Relaxed structures from a DFT study of interstitial O in a stack of amorphous Al2O3 between W(110) electrodes with 6.2 more O per nm²

They can include metastable forms and reference structures, such as a clean host or a free molecule. Learned potentials proposed many of the starting structures, and made any amorphous part.

A periodic cell (Al66O114W80), relaxed in r2SCAN:
260
Lattice="10.3903 0 0 -0.9665 10.9352 0 0.2203 -0.4904 27.9733" pbc="T T T"
W 0.543 2.877 0.022
W 5.212 6.978 0.026
W 3.164 2.253 0.11
W 5.668 4.183 0.067
W 2.671 7.672 0.056
W 9.66 1.908 2.142
W 1.698 3.985 2.132
W 9.413 4.676 2.1
W 6.551 8.022 2.138
W 8.967 10.081 2.114
W 6.287 10.736 2.143
W 4.625 0.49 2.187
W 1.981 1.185 2.208
W 7.046 2.548 2.194
W 4.351 3.241 2.231
W 6.781 5.277 2.178
W 4.121 5.976 2.243
W 1.46 6.694 2.172
W 9.213 7.367 2.155
W 3.884 8.706 2.247
W 1.236 9.406 2.167
W 0.419 3.059 4.242
W 0.738 0.121 4.383
W 8.468 0.835 4.411
W 3.223 2.202 4.436
W 8.219 3.595 4.428
W 2.921 4.946 4.449
W 0.247 5.671 4.406
W 7.991 6.324 4.404
W 0.012 8.38 4.417
W 7.749 9.05 4.395
W 5.098 9.725 4.432
W 5.81 1.532 4.452
W 5.589 4.269 4.466
W 5.346 6.983 4.452
W 2.67 7.689 4.461
W 2.442 10.412 4.483
O 0.925 1.757 5.615
W 9.216 7.345 6.627
W 6.545 8.016 6.633
W 6.319 10.764 6.635
W 9.62 1.902 6.742
W 7.054 2.553 6.697
W 4.372 3.225 6.717
W 1.717 3.946 6.702
W 9.444 4.629 6.677
W 6.799 5.277 6.736
W 4.136 5.973 6.702
W 1.473 6.622 6.666
W 3.881 8.689 6.713
W 1.264 9.389 6.737
W 8.962 10.068 6.697
W 4.664 0.49 6.768
W 2.132 1.057 6.976
W 2.807 4.878 8.84
W -0.044 8.302 8.786
W 7.822 9.101 8.767
W 5.276 9.736 8.802
W 8.481 0.965 8.916
W 5.791 1.543 8.943
W 3.217 2.228 8.935
W 5.648 4.161 8.886
W 0.137 5.711 8.914
W 7.992 6.43 8.884
W 5.349 7.096 8.901
W 2.588 7.674 8.947
W 0.525 2.857 9.03
W 8.246 3.711 9.021
W 0.757 0.21 9.085
W 2.456 10.254 9.174
O 4.464 5.259 10.122
O 1.8 6.046 10.175
O 9.31 9.45 10.237
O 6.811 0.426 10.272
O 2.166 3.478 10.322
O -0.293 4.199 10.373
O 6.775 6.636 10.437
O 4.247 1.16 10.484
O 10.015 1.364 10.464
O 2.042 -0.186 10.612
O 7.064 3.83 10.589
O 2.697 8.845 10.891
Al 4.42 8.37 10.997
Al 1.102 4.347 11.657
Al 6.938 -0.042 11.942
Al 4.29 5.322 11.857
Al 8.806 9.598 11.944
Al 1.26 9.562 11.953
O 8.638 -0.052 12.223
O 4.945 6.948 12.188
Al 6.875 6.866 12.225
O 8.278 7.989 12.231
O 5.329 9.293 12.229
Al 4.083 1.066 12.265
Al 9.783 1.522 12.332
Al 7.241 3.939 12.425
O 0.801 2.738 12.523
O 5.382 4.182 12.529
O 0.74 7.929 12.489
O 2.726 5.252 12.611
O 8.33 2.523 12.73
O 0.346 5.535 12.746
O 7.998 5.548 12.654
Al 9.479 6.74 12.805
O 5.768 0.852 12.946
O -0.26 10.297 12.875
O 2.44 10.493 12.977
O 3.502 2.499 13.167
Al 1.795 6.682 13.197
Al 5.012 8.215 13.674
O 3.241 8.014 13.846
Al 1.851 2.51 13.891
Al 4.925 3.389 14.095
O 6.457 7.247 14.096
O 9.875 1.153 14.207
O 6.777 3.638 14.302
Al 8.387 2.102 14.512
O 9.317 7.316 14.533
Al 2.509 9.497 14.488
Al 0.709 -0.138 14.733
Al 5.76 0.34 14.692
O 5.377 9.565 14.837
O 2.041 1.075 14.889
O 1.562 6.506 15.043
O 0.896 9.227 15.054
O 4.86 1.906 15.224
O 1.468 3.659 15.221
O 4.116 4.497 15.322
Al 7.734 7.326 15.299
O 7.178 1.147 15.456
O 8.953 3.46 15.525
Al 2.435 5.08 15.568
Al 0.297 7.663 15.597
O 3.308 10.564 15.648
Al 7.501 4.41 15.719
Al 3.346 1.101 16.087
Al 0.067 3.547 16.402
O 7.923 5.955 16.369
O 7.379 8.661 16.417
O -0.77 10.518 16.44
Al 5.684 9.127 16.546
Al 6.125 2.034 16.706
O 6.281 3.775 16.765
Al 4.619 4.265 17.136
O 4.494 8.01 17.127
O 0.201 5.103 17.236
O 9.807 7.77 17.163
O 2.846 5.215 17.312
Al 8.779 9.265 17.359
O 0.109 2.273 17.478
O 4.369 2.318 17.499
O 2.409 0.721 17.569
Al 0.507 0.688 17.933
O 5.374 10.212 17.927
Al 9.108 6.109 17.953
O 7.116 1.712 18.092
Al 3.782 6.744 18.127
O 5.194 5.611 18.197
O 2.419 8.267 18.373
O 8.252 10.528 18.458
Al 1.461 5.25 18.622
Al 3.886 9.346 18.594
O 8.214 4.565 18.676
Al 3.534 1.326 18.76
Al 7.646 0.232 18.928
O 7.839 6.948 19.095
Al 7.709 2.96 19.226
Al 6.639 5.393 19.262
O 0.218 6.42 19.294
Al 1 8.063 19.426
O 4.182 -0.115 19.6
O 2.907 6.06 19.57
O -0.05 9.384 19.609
O 0.96 1.085 19.743
O 6.087 3.61 19.743
O 0.913 4.075 19.823
O 4.561 8.261 19.901
O 3.319 2.58 19.954
O 8.475 1.643 20.077
Al 1.57 2.583 20.402
O 6.175 10.531 20.598
Al 0.881 -0.327 20.829
Al 3.345 7.22 20.808
Al -0.187 5.225 20.859
Al 7.864 7.152 20.878
Al 4.835 3.187 20.953
O 6.48 6.002 20.988
O 1.778 8.001 21.074
Al 5.503 9.018 21.278
Al 4.017 0.065 21.433
O 9.005 4.098 21.413
Al 8.324 0.649 21.489
O 9.457 6.812 21.53
O 3.933 4.546 21.777
O 9.807 -0.289 21.857
O 2.268 0.176 21.911
O 4.837 1.604 21.858
O 7.167 8.475 21.863
O 1.144 5.569 22.025
O 4.001 9.651 22.121
O 1.657 2.766 22.164
O 4.387 7.159 22.243
O 6.164 3.749 22.332
Al 5.393 5.539 22.377
Al 0.714 7.325 22.372
Al 7.916 3.496 22.548
Al 2.322 4.389 22.503
O 7.599 1.721 22.681
Al 8.48 9.157 23.104
O -0.108 8.683 23.185
Al 5.887 2.035 23.274
Al 1.521 1.337 23.384
Al 3.628 8.43 23.498
O 2.164 7.259 23.71
O 5.909 5.849 24.057
O 7.575 10.433 24.14
O 5.7 0.502 24.239
O 0.011 2.159 24.19
O 2.568 4.546 24.238
O 3.082 1.651 24.259
O 8.036 3.828 24.297
O 8.138 7.802 24.338
O 0.937 -0.062 24.439
O 5.288 8.651 24.351
O 2.542 9.673 24.385
O 5.276 3.14 24.625
O -0.102 5.355 24.647
Al 0.785 9.266 24.737
Al 5.941 10.281 24.816
Al 4.064 0.316 24.898
Al 9.714 3.639 24.91
Al 1.585 6.041 24.91
Al 6.503 7.324 24.897
Al 3.536 3.247 24.977
Al 9.753 0.584 25.08
Al 6.494 4.48 25.207
Al 9.211 6.718 25.361
O 0.406 7.612 25.557
O 7.648 5.857 25.844
O 8.662 1.59 26.156
O 2.754 3.034 26.536
O 5.111 4.902 26.53
O 8.77 10.219 26.537
O 6.868 -0.335 26.586
O 4.256 0.514 26.639
O 2.191 5.775 26.582
O 6.33 7.938 26.621
O 1.035 9.699 26.615
O 10.184 3.621 26.651
W 0.229 7.887 27.736
W 8.618 0.377 27.849
W 8.337 2.949 27.809
W 5.94 1.022 27.945
W 3.229 4.497 27.91
W 0.38 5.265 27.944
W 8.199 5.804 27.876
W 8.096 8.453 27.906
W 2.647 9.792 27.947
W 0.88 -0.21 27.956
W 5.273 9.133 27.97

A periodic cell (Al66O114W80), relaxed in r2SCAN:
260
Lattice="10.3903 0 0 -0.9665 10.9352 0 0.2203 -0.4904 27.9733" pbc="T T T"
W 0.552 2.861 0.023
W 5.213 6.972 0.014
W 3.173 2.234 0.117
W 5.675 4.175 0.062
W 2.681 7.655 0.06
W 9.689 1.885 2.112
W 9.441 4.631 2.145
W 6.553 8.006 2.128
W 8.979 10.071 2.117
W 6.288 10.71 2.12
W 4.631 0.488 2.193
W 1.985 1.175 2.209
W 7.053 2.538 2.185
W 4.369 3.243 2.219
W 1.718 3.959 2.151
W 6.776 5.292 2.155
W 4.123 5.968 2.243
W 1.467 6.675 2.184
W 9.223 7.35 2.157
W 3.89 8.701 2.246
W 1.238 9.396 2.159
W 8.124 3.701 4.345
W 0.784 0.119 4.42
W 8.406 0.725 4.36
W 0.64 2.959 4.401
W 0.25 5.639 4.428
W 7.988 6.34 4.405
W 0.018 8.375 4.416
W 7.749 9.026 4.394
W 5.079 9.712 4.434
W 5.825 1.526 4.456
W 3.195 2.2 4.451
W 5.565 4.274 4.462
W 2.934 4.96 4.455
W 5.343 6.99 4.454
W 2.663 7.688 4.461
W 2.434 10.416 4.475
O 9.303 2.319 5.066
W 9.216 7.354 6.63
W 6.537 8.02 6.638
W 6.32 10.777 6.644
W 4.628 0.507 6.746
W 7.03 2.567 6.745
W 4.372 3.233 6.713
W 1.696 3.923 6.685
W 9.452 4.666 6.738
W 4.122 5.982 6.711
W 1.479 6.66 6.667
W 3.873 8.716 6.71
W 1.254 9.414 6.733
W 8.978 10.096 6.665
W 1.982 1.175 6.766
W 6.8 5.286 6.751
W 9.763 1.844 6.913
W -0.052 8.332 8.779
W 7.817 9.118 8.755
W 5.275 9.749 8.795
W 5.764 1.549 8.929
W 3.163 2.229 8.873
W 5.623 4.183 8.897
W 2.843 4.888 8.86
W 0.148 5.725 8.922
W 7.982 6.452 8.904
W 5.333 7.111 8.905
W 2.585 7.689 8.945
W 8.465 0.947 8.97
W 8.234 3.705 9.014
W 0.759 0.2 9.096
W 0.511 2.869 9.073
W 2.398 10.309 9.145
O 4.461 5.276 10.145
O 1.824 6.071 10.169
O 9.311 9.466 10.241
O 6.748 0.433 10.285
O 2.199 3.494 10.331
O -0.275 4.234 10.404
O 6.762 6.643 10.446
O 4.206 1.172 10.454
O 10.03 1.363 10.485
O 2.03 -0.163 10.633
O 7.031 3.834 10.581
O 2.696 8.887 10.87
Al 4.409 8.377 11.001
Al 1.111 4.352 11.675
Al 6.923 -0.035 11.948
Al 4.283 5.329 11.877
Al 8.795 9.605 11.946
Al 1.254 9.572 11.953
O 8.624 -0.045 12.217
Al 4.064 1.074 12.245
Al 6.867 6.873 12.233
O 4.934 6.956 12.198
O 8.274 7.994 12.232
O 5.319 9.298 12.233
Al 9.782 1.526 12.343
Al 7.234 3.944 12.416
O 0.801 2.743 12.533
O 5.378 4.191 12.541
O 0.743 7.938 12.486
O 2.718 5.256 12.625
O 8.326 2.53 12.724
O 7.991 5.552 12.654
O 0.346 5.545 12.759
Al 9.472 6.743 12.806
O 5.748 0.861 12.943
O -0.273 10.302 12.882
O 2.431 10.503 12.978
O 3.498 2.504 13.167
Al 1.789 6.693 13.207
Al 5.004 8.221 13.678
O 3.231 8.022 13.847
Al 1.853 2.514 13.898
Al 4.922 3.386 14.099
O 6.451 7.253 14.099
O 9.859 1.157 14.212
O 6.778 3.63 14.304
Al 8.37 2.112 14.509
O 9.313 7.32 14.534
Al 2.497 9.505 14.487
Al 0.696 -0.134 14.736
Al 5.746 0.345 14.69
O 5.369 9.571 14.838
O 2.032 1.078 14.894
O 1.559 6.512 15.053
O 0.887 9.231 15.057
O 4.85 1.909 15.229
O 1.467 3.662 15.226
O 4.113 4.5 15.323
Al 7.73 7.329 15.302
O 7.167 1.148 15.453
O 8.949 3.462 15.529
Al 2.433 5.084 15.571
Al 0.291 7.667 15.601
O 3.299 10.566 15.649
Al 7.497 4.411 15.723
Al 3.337 1.101 16.091
Al 0.064 3.547 16.405
O 7.917 5.957 16.37
O 7.373 8.665 16.419
O -0.778 10.521 16.444
Al 5.678 9.131 16.546
Al 6.119 2.034 16.708
O 6.276 3.774 16.767
Al 4.615 4.265 17.139
O 4.491 8.011 17.128
O 0.198 5.104 17.239
O 9.8 7.772 17.166
O 2.845 5.215 17.315
Al 8.774 9.266 17.362
O 0.108 2.276 17.483
O 4.364 2.317 17.503
O 2.404 0.719 17.574
Al 0.503 0.689 17.938
O 5.37 10.213 17.929
Al 9.106 6.109 17.956
O 7.113 1.711 18.092
Al 3.781 6.745 18.13
O 5.193 5.611 18.199
O 2.418 8.265 18.377
O 8.25 10.527 18.464
Al 1.46 5.249 18.624
Al 3.883 9.344 18.597
O 8.211 4.564 18.678
Al 3.53 1.324 18.765
Al 7.642 0.231 18.93
O 7.837 6.947 19.097
Al 7.705 2.958 19.227
Al 6.637 5.391 19.264
O 0.218 6.42 19.296
Al 1 8.061 19.431
O 4.18 -0.118 19.603
O 2.906 6.057 19.572
O -0.049 9.383 19.612
O 0.957 1.085 19.748
O 6.084 3.608 19.744
O 0.912 4.074 19.825
O 4.561 8.257 19.901
O 3.317 2.578 19.958
O 8.471 1.642 20.079
Al 1.569 2.582 20.406
O 6.175 10.528 20.599
Al 0.882 -0.329 20.831
Al 3.346 7.216 20.81
Al -0.186 5.221 20.863
Al 7.865 7.147 20.881
Al 4.833 3.184 20.955
O 6.481 5.999 20.99
O 1.779 7.997 21.078
Al 5.505 9.014 21.278
Al 4.018 0.06 21.435
O 9.008 4.095 21.418
Al 8.324 0.645 21.49
O 9.458 6.808 21.532
O 3.933 4.543 21.782
O 9.807 -0.292 21.857
O 2.269 0.173 21.913
O 4.837 1.6 21.86
O 7.168 8.471 21.863
O 1.145 5.564 22.029
O 4.002 9.646 22.121
O 1.659 2.763 22.168
O 4.388 7.155 22.245
O 6.165 3.744 22.335
Al 5.395 5.535 22.378
Al 0.716 7.319 22.376
Al 7.917 3.49 22.55
Al 2.324 4.385 22.511
O 7.599 1.716 22.683
Al 8.482 9.153 23.104
O -0.105 8.678 23.186
Al 5.887 2.03 23.276
Al 1.524 1.333 23.385
Al 3.63 8.424 23.498
O 2.167 7.251 23.715
O 5.913 5.846 24.056
O 7.578 10.428 24.139
O 5.702 0.497 24.239
O 0.013 2.154 24.191
O 2.568 4.538 24.247
O 3.083 1.645 24.265
O 8.036 3.82 24.299
O 8.141 7.795 24.337
O 0.94 -0.068 24.437
O 5.29 8.647 24.351
O 2.545 9.668 24.381
O 5.275 3.134 24.628
O -0.103 5.347 24.648
Al 0.789 9.26 24.736
Al 5.944 10.278 24.816
Al 4.067 0.309 24.899
Al 9.715 3.632 24.912
Al 1.583 6.035 24.916
Al 6.505 7.321 24.894
Al 3.534 3.239 24.988
Al 9.757 0.577 25.078
Al 6.495 4.476 25.204
Al 9.212 6.712 25.362
O 0.408 7.604 25.556
O 7.654 5.848 25.846
O 8.665 1.582 26.154
O 2.744 3.015 26.549
O 5.118 4.891 26.524
O 8.778 10.197 26.528
O 6.876 -0.342 26.586
O 4.268 0.51 26.639
O 2.179 5.76 26.591
O 6.334 7.931 26.619
O 1.05 9.694 26.604
O 10.187 3.61 26.654
W 0.241 7.862 27.734
W 8.643 0.367 27.846
W 8.354 2.948 27.805
W 0.885 -0.231 27.948
W 5.95 1.015 27.943
W 3.223 4.483 27.916
W 8.206 5.787 27.877
W 8.113 8.443 27.904
W 2.647 9.78 27.943
W 0.392 5.246 27.963
W 5.267 9.123 27.958
